Relaxed crystal structures

LaYMgO4 (P4/nmm), relaxed in r2SCAN:
{"group": "P4/nmm", "origin": 2, "cell": {"a": 3.927, "c": 14.448}, "sites": [["La", "2c", 0.25, 0.25, 0.0885], ["Y", "2c", 0.25, 0.25, 0.6786], ["Mg", "2c", 0.25, 0.25, 0.43], ["O", "2a", 0.75, 0.25, 0], ["O", "2c", 0.25, 0.25, 0.8216], ["O", "4f", 0.75, 0.25, 0.3944]]}

LaYMgO4 (Pbcm), relaxed in r2SCAN:
{"group": "Pbcm", "cell": {"a": 12.087, "b": 5.562, "c": 5.547}, "sites": [["Y", "4d", 0.092, -0.0245, 0.25], ["La", "4d", 0.382, 0.9942, 0.25], ["Mg", "4d", 0.2556, 0.5002, 0.25], ["O", "4d", 0.4252, 0.5587, 0.25], ["O", "4c", 0.2604, 0.25, 0], ["O", "4c", 0.7771, 0.25, 0], ["O", "4c", 0.0132, 0.25, 0]]}

LaYMgO4 (P21/c), relaxed in r2SCAN:
{"group": "P2_1/c", "cell": {"a": 8.565, "b": 5.73, "c": 7.923, "beta": 103.64}, "sites": [["La", "4e", 0.1349, 0.7503, 0.0116], ["Y", "4e", 0.4497, 0.2483, 0.0982], ["Mg", "4e", 0.1726, 0.2541, 0.2966], ["O", "4e", 0.1766, 0.3388, 0.049], ["O", "4e", 0.0263, 0.9665, 0.2129], ["O", "4e", 0.4, 0.0658, 0.3285], ["O", "4e", 0.3312, 0.5414, 0.4023]]}

LaYMgO4 (Cmcm), relaxed in r2SCAN:
{"group": "Cmcm", "cell": {"a": 3.807, "b": 16.828, "c": 5.634}, "sites": [["La", "4c", 0.5, 0.065, 0.75], ["Y", "4c", 0.5, 0.2202, 0.25], ["Mg", "4c", 0, 0.0864, 0.25], ["O", "4c", 0.5, 0.0815, 0.25], ["O", "4a", 0, 0, 0], ["O", "8f", 0, 0.1811, 0.0071]]}

LaYMgO4 (Pnma), relaxed in r2SCAN:
{"group": "Pnma", "cell": {"a": 11.694, "b": 6.824, "c": 5.438}, "sites": [["Y", "4a", 0, 0, 0], ["La", "4c", 0.2802, 0.25, 0.9855], ["Mg", "4c", 0.0908, 0.25, 0.4345], ["O", "4c", 0.0832, 0.25, 0.7874], ["O", "4c", 0.4425, 0.25, 0.2513], ["O", "8d", 0.1573, 0.0269, 0.2496]]}

LaYMgO4 (P21/c), relaxed in r2SCAN+rVV10:
{"group": "P2_1/c", "cell": {"a": 8.542, "b": 5.71, "c": 7.872, "beta": 103.73}, "sites": [["La", "4e", 0.1365, 0.7504, 0.0143], ["Y", "4e", 0.4487, 0.2486, 0.0986], ["Mg", "4e", 0.1715, 0.254, 0.2961], ["O", "4e", 0.1755, 0.3371, 0.0485], ["O", "4e", 0.0255, 0.9677, 0.2135], ["O", "4e", 0.3975, 0.0627, 0.328], ["O", "4e", 0.3316, 0.5406, 0.3992]]}

LaYMgO4 (Pnma), relaxed in r2SCAN+rVV10:
{"group": "Pnma", "cell": {"a": 11.643, "b": 6.811, "c": 5.428}, "sites": [["Y", "4a", 0, 0, 0], ["La", "4c", 0.2805, 0.25, 0.9844], ["Mg", "4c", 0.0914, 0.25, 0.4343], ["O", "4c", 0.083, 0.25, 0.7868], ["O", "4c", 0.4425, 0.25, 0.2512], ["O", "8d", 0.1579, 0.027, 0.2485]]}

LaYMgO4 (P4122), relaxed in r2SCAN:
{"group": "P4_122", "cell": {"a": 6.764, "c": 9.529}, "sites": [["La", "4a", 0, 0.2599, 0], ["Y", "4b", 0.5, 0.2598, 0], ["Mg", "4c", 0.2524, 0.2524, 0.375], ["O", "8d", -0.0135, 0.2632, 0.2551], ["O", "8d", 0.503, 0.2632, 0.2392]]}

LaYMgO4 (P21/c), relaxed in r2SCAN:
{"group": "P2_1/n", "cell": {"a": 5.793, "b": 7.024, "c": 9.804, "beta": 99.46}, "sites": [["Y", "4e", 0.2842, 0.3668, 0.5618], ["La", "4e", 0.3118, 1, 0.3029], ["Mg", "4e", 0.2001, 0.7971, 0.5819], ["O", "4e", 0.2828, 0.0529, 0.541], ["O", "4e", 1.0158, 0.7831, 0.7299], ["O", "4e", 0.5086, 0.6522, 0.619], ["O", "4e", 0.0956, 0.637, 0.4157]]}

LaYMgO4 (P212121), relaxed in r2SCAN:
{"group": "P2_12_12_1", "cell": {"a": 5.517, "b": 5.609, "c": 12.131}, "sites": [["La", "4a", -0.0027, 0.0306, 0.36], ["Y", "4a", 0.9844, 0.9399, 0.6425], ["Mg", "4a", 0.0103, -0.0054, 0.0025], ["O", "4a", 0.2293, 0.2829, 0.0201], ["O", "4a", 0.8136, 0.7008, 0.9654], ["O", "4a", 0.9062, 0.9706, 0.1721], ["O", "4a", 0.077, 0.0479, 0.8143]]}

LaYMgO4 (P21/c), relaxed in r2SCAN:
{"group": "P2_1/c", "cell": {"a": 12.202, "b": 5.505, "c": 5.614, "beta": 88.62}, "sites": [["La", "4e", 0.3857, -0.0025, 0.7789], ["Y", "4e", 0.1053, 0.0116, 0.6988], ["Mg", "4e", 0.2356, 0.0005, 0.2443], ["O", "4e", 0.4202, 0.9336, 0.2192], ["O", "4e", 0.0665, 0.1054, 0.3039], ["O", "4e", 0.2637, 0.2077, 0.5373], ["O", "4e", 0.2094, 0.7927, 0.9539]]}

LaYMgO4 (P-3m1), relaxed in r2SCAN:
{"group": "P-3m1", "cell": {"a": 3.74, "c": 16.289}, "sites": [["La", "2d", "1/3", "2/3", 0.1016], ["O", "2d", "2/3", "1/3", 0.0553], ["O", "2c", 0, 0, 0.1985], ["Y", "2d", "2/3", "1/3", 0.2874], ["O", "2d", "1/3", "2/3", 0.3191], ["Mg", "2d", "1/3", "2/3", 0.4399], ["O", "2d", "2/3", "1/3", 0.4361]]}

Y2MgO4 (P-3m1), relaxed in r2SCAN:
{"group": "P-3m1", "cell": {"a": 3.62, "c": 15.983}, "sites": [["Y", "2d", "1/3", "2/3", 0.0929], ["O", "2d", "2/3", "1/3", 0.0537], ["O", "2c", 0, 0, 0.1848], ["Y", "2d", "2/3", "1/3", 0.2769], ["O", "2d", "1/3", "2/3", 0.3132], ["Mg", "2d", "1/3", "2/3", 0.4378], ["O", "2d", "2/3", "1/3", 0.4339]]}

LaYMgO4 (P21/c), relaxed in r2SCAN:
{"group": "P2_1/c", "cell": {"a": 12.198, "b": 5.655, "c": 5.749, "beta": 87.54}, "sites": [["La", "4e", 0.3973, 0.0245, 0.7569], ["Y", "4e", 0.1078, 0.0138, 0.6918], ["Mg", "4e", 0.2139, 0.0022, 0.2224], ["O", "4e", 0.5134, 0.2514, 0.4953], ["O", "4e", 0.0607, 0.1169, 0.3045], ["O", "4e", 0.2593, 0.2184, 0.5108], ["O", "4e", 0.2028, 0.7831, 0.9427]]}

Y2MgO4 (P21/c), relaxed in r2SCAN:
{"group": "P2_1/c", "cell": {"a": 8.33, "b": 5.61, "c": 7.995, "beta": 102.03}, "sites": [["Y", "4e", 0.1134, 0.7497, -0.0243], ["Y", "4e", 0.4548, 0.2495, 0.1], ["Mg", "4e", 0.1774, 0.2524, 0.3037], ["O", "4e", 0.1708, 0.3706, 0.0542], ["O", "4e", 0.0395, 0.9436, 0.1978], ["O", "4e", 0.4052, 0.0821, 0.3329], ["O", "4e", 0.3226, 0.5469, 0.4233]]}

Y2MgO4 (Pnma), relaxed in r2SCAN:
{"group": "Pnma", "cell": {"a": 11.131, "b": 6.629, "c": 5.362}, "sites": [["Y", "4a", 0, 0, 0], ["Y", "4c", 0.2795, 0.25, 0.9876], ["Mg", "4c", 0.1016, 0.25, 0.4413], ["O", "4c", 0.092, 0.25, 0.796], ["O", "4c", 0.442, 0.25, 0.2341], ["O", "8d", 0.1674, 0.0195, 0.2497]]}

LaYMgO4 (P21/m), relaxed in r2SCAN:
{"group": "P2_1/m", "cell": {"a": 6.774, "b": 3.958, "c": 14.575, "beta": 90.63}, "sites": [["La", "2e", 0.0819, 0.25, 0.1089], ["La", "2e", 0.4138, 0.25, 0.9039], ["Y", "2e", 0.1117, 0.25, 0.6928], ["Y", "2e", 0.4449, 0.25, 0.2993], ["Mg", "2e", 0.0705, 0.25, 0.4328], ["Mg", "2e", 0.6591, 0.25, 0.4979], ["O", "2e", 0.0873, 0.25, 0.8459], ["O", "2e", 0.1139, 0.25, 0.2807], ["O", "2e", 0.373, 0.25, 0.4541], ["O", "2e", 0.4254, 0.25, 0.1377], ["O", "2e", 0.438, 0.25, 0.7365], ["O", "2e", 0.7669, 0.25, 1], ["O", "2e", 0.7674, 0.25, 0.3712], ["O", "2e", 0.9312, 0.25, 0.5607]]}

Y2MgO4 (P21/m), relaxed in r2SCAN:
{"group": "P2_1/m", "cell": {"a": 6.728, "b": 3.819, "c": 14.073, "beta": 90.15}, "sites": [["Y", "2e", 0.0817, 0.25, 0.1002], ["Y", "2e", 0.3858, 0.25, 0.9169], ["Y", "2e", 0.1072, 0.25, 0.7027], ["Y", "2e", 0.4454, 0.25, 0.2863], ["Mg", "2e", 0.0723, 0.25, 0.4299], ["Mg", "2e", 0.6589, 0.25, 0.4966], ["O", "2e", 0.0807, 0.25, 0.8559], ["O", "2e", 0.1185, 0.25, 0.2687], ["O", "2e", 0.3763, 0.25, 0.4478], ["O", "2e", 0.4299, 0.25, 0.1034], ["O", "2e", 0.4335, 0.25, 0.7556], ["O", "2e", 0.8027, 0.25, 1.006], ["O", "2e", 0.7664, 0.25, 0.3654], ["O", "2e", 0.9303, 0.25, 0.5629]]}

LaYMgO4 (P21/m), relaxed in r2SCAN+rVV10:
{"group": "P2_1/m", "cell": {"a": 6.761, "b": 3.951, "c": 14.497, "beta": 90.57}, "sites": [["La", "2e", 0.0819, 0.25, 0.1084], ["La", "2e", 0.4138, 0.25, 0.9048], ["Y", "2e", 0.1123, 0.25, 0.6931], ["Y", "2e", 0.4446, 0.25, 0.299], ["Mg", "2e", 0.0703, 0.25, 0.4326], ["Mg", "2e", 0.6589, 0.25, 0.4981], ["O", "2e", 0.0877, 0.25, 0.8465], ["O", "2e", 0.1133, 0.25, 0.2805], ["O", "2e", 0.3726, 0.25, 0.4544], ["O", "2e", 0.4256, 0.25, 0.1369], ["O", "2e", 0.4386, 0.25, 0.7368], ["O", "2e", 0.7673, 0.25, -0.0003], ["O", "2e", 0.7668, 0.25, 0.3709], ["O", "2e", 0.9311, 0.25, 0.5609]]}
